Relaxed structures: Pm-3m NdZn(110) on P63/mmc Ru(10-10)

5 cells of NdZn(110) on 8 of Ru(10-10), with [1-12] along [1-21-6]; the film is strained by +0.6% and −2.9% in the plane and +1.6% along its normal. The learned potential PET-MAD placed the film on the substrate, for up to three pairs of terminations. DFT then relaxed up to 6 Å on each side of the interface, with the rest of the substrate held and the rest of the film rigid, and the same atoms of each slab alone.

The interface (25 Nd, 80 Ru and 25 Zn atoms), relaxed in r2SCAN+rVV10:
130
Lattice="2.6992 8.5338 0 -10.7966 0 0 0 0 38.4" pbc="T T F"
Ru -8.097 3.196 7.67
Ru -5.397 3.196 7.67
Ru -2.698 3.196 7.67
Ru 0.001 3.196 7.67
Ru -8.097 7.463 7.67
Ru -5.397 7.463 7.67
Ru -2.698 7.463 7.67
Ru 0.001 7.463 7.67
Ru -9.445 1.063 8.332
Ru -6.746 1.063 8.332
Ru -4.047 1.063 8.332
Ru -1.348 1.063 8.332
Ru -6.746 5.33 8.332
Ru -4.047 5.33 8.332
Ru -1.348 5.33 8.332
Ru 1.352 5.33 8.332
Ru -9.448 3.199 9.856
Ru -6.749 3.199 9.856
Ru -4.05 3.199 9.856
Ru -1.35 3.199 9.856
Ru -6.749 7.466 9.856
Ru -4.05 7.466 9.856
Ru -1.35 7.466 9.856
Ru 1.349 7.466 9.856
Ru -8.098 1.065 10.625
Ru -5.399 1.065 10.625
Ru -2.699 1.065 10.625
Ru 0 1.065 10.625
Ru -8.098 5.332 10.625
Ru -5.399 5.332 10.625
Ru -2.699 5.332 10.625
Ru 0 5.332 10.625
Ru -8.098 3.2 12.21
Ru -5.399 3.2 12.21
Ru -2.7 3.2 12.21
Ru -0.001 3.2 12.21
Ru -8.098 7.466 12.21
Ru -5.399 7.466 12.21
Ru -2.7 7.466 12.21
Ru -0.001 7.466 12.21
Ru -4.049 1.066 12.945
Ru -9.448 1.066 12.973
Ru -6.751 1.073 12.977
Ru -1.348 1.059 12.978
Ru -6.753 5.325 12.983
Ru -4.056 5.331 12.968
Ru -1.344 5.335 12.969
Ru 1.354 5.34 12.983
Ru -4.06 3.181 14.537
Ru -1.339 7.483 14.537
Ru -9.442 3.214 14.572
Ru -6.766 3.204 14.598
Ru -1.341 3.202 14.554
Ru -6.754 7.451 14.572
Ru -4.058 7.463 14.553
Ru 1.367 7.462 14.599
Ru -8.119 1.065 15.313
Ru -5.395 1.073 15.271
Ru -2.704 1.058 15.271
Ru 0.021 1.066 15.314
Ru -8.098 5.332 15.346
Ru -5.403 5.319 15.289
Ru -2.699 5.333 15.252
Ru 0.004 5.345 15.29
Ru -2.746 3.195 16.775
Ru -0.003 3.234 16.822
Ru -5.396 7.43 16.821
Ru -2.653 7.471 16.774
Ru -8.134 3.224 16.902
Ru -5.384 3.18 16.88
Ru -8.062 7.44 16.9
Ru -0.016 7.485 16.881
Ru -6.739 0.977 17.492
Ru -1.36 1.153 17.493
Ru -4.009 5.336 17.529
Ru -1.389 5.33 17.529
Ru -9.447 1.064 17.644
Ru -4.05 1.066 17.67
Ru -6.699 5.289 17.695
Ru 1.3 5.375 17.695
Zn 0.868 3.015 19.265
Zn -6.256 7.646 19.267
Nd -2.232 3.46 19.612
Nd -3.152 7.2 19.612
Nd -6.869 2.252 19.725
Zn -5.101 4.706 19.706
Zn -0.288 5.955 19.708
Nd 1.487 8.407 19.726
Zn -4.039 1.061 20.12
Nd -8.094 5.325 20.149
Nd -9.442 1.065 21.96
Zn -6.445 0.349 22.419
Zn -1.643 1.77 22.42
Nd 0.222 4.383 22.407
Zn -2.69 5.327 22.373
Nd -5.602 6.27 22.406
Nd -4.551 2.846 22.476
Nd -0.836 7.808 22.478
Zn -7.56 3.489 22.578
Zn 2.178 7.166 22.577
Nd -1.075 0.204 25.021
Zn -4.044 1.058 25.021
Nd -7.013 1.911 25.021
Zn 0.815 2.764 25.021
Nd -2.155 3.618 25.021
Zn -5.123 4.471 25.021
Nd -8.093 5.325 25.021
Zn -0.265 6.178 25.021
Nd -3.234 7.032 25.021
Zn -6.203 7.885 25.021
Nd -9.44 1.048 27.625
Nd -4.581 2.755 27.625
Nd 0.277 4.462 27.625
Nd -5.661 6.169 27.625
Nd -0.802 7.876 27.625
Zn -6.468 0.207 27.98
Zn -1.61 1.914 27.98
Zn -7.548 3.621 27.98
Zn -2.689 5.328 27.98
Zn 2.169 7.035 27.98
Zn -4.056 1.062 30.198
Zn 0.803 2.768 30.198
Zn -5.135 4.475 30.198
Zn -0.277 6.182 30.198
Zn -6.215 7.889 30.198
Nd -1.087 0.21 30.554
Nd -7.026 1.917 30.554
Nd -2.167 3.623 30.554
Nd -8.105 5.33 30.554
Nd -3.247 7.037 30.554

The strained slab of Pm-3m NdZn(110) alone (25 Nd and 25 Zn atoms), relaxed in r2SCAN+rVV10:
50
Lattice="2.6992 8.5338 0 -10.7966 0 0 0 0 25.6" pbc="T T F"
Nd -1.055 0.201 7.658
Zn -4.024 1.055 7.728
Nd -6.993 1.908 7.658
Zn 0.834 2.762 7.728
Nd -2.135 3.614 7.658
Zn -5.104 4.468 7.728
Nd -8.072 5.321 7.658
Zn -0.245 6.174 7.728
Nd -3.214 7.028 7.658
Zn -6.183 7.881 7.727
Zn -6.452 0.201 10.133
Zn -1.593 1.908 10.132
Zn -7.531 3.615 10.133
Zn -2.673 5.322 10.132
Zn 2.186 7.028 10.133
Nd -9.421 1.055 10.227
Nd -4.563 2.762 10.228
Nd 0.296 4.468 10.228
Nd -5.642 6.175 10.228
Nd -0.784 7.882 10.228
Nd -1.054 0.201 12.779
Zn -4.024 1.055 12.779
Nd -6.993 1.908 12.779
Zn 0.835 2.761 12.779
Nd -2.134 3.615 12.779
Zn -5.103 4.468 12.779
Nd -8.072 5.322 12.779
Zn -0.245 6.175 12.779
Nd -3.214 7.028 12.779
Zn -6.183 7.882 12.779
Nd -9.419 1.045 15.383
Nd -4.561 2.752 15.383
Nd 0.298 4.459 15.383
Nd -5.64 6.166 15.383
Nd -0.782 7.872 15.383
Zn -6.448 0.204 15.738
Zn -1.589 1.911 15.738
Zn -7.528 3.618 15.738
Zn -2.669 5.325 15.738
Zn 2.189 7.032 15.738
Zn -4.035 1.058 17.956
Zn 0.823 2.765 17.956
Zn -5.115 4.472 17.956
Zn -0.257 6.179 17.956
Zn -6.195 7.885 17.956
Nd -1.067 0.207 18.312
Nd -7.005 1.914 18.312
Nd -2.147 3.62 18.312
Nd -8.085 5.327 18.312
Nd -3.226 7.034 18.312
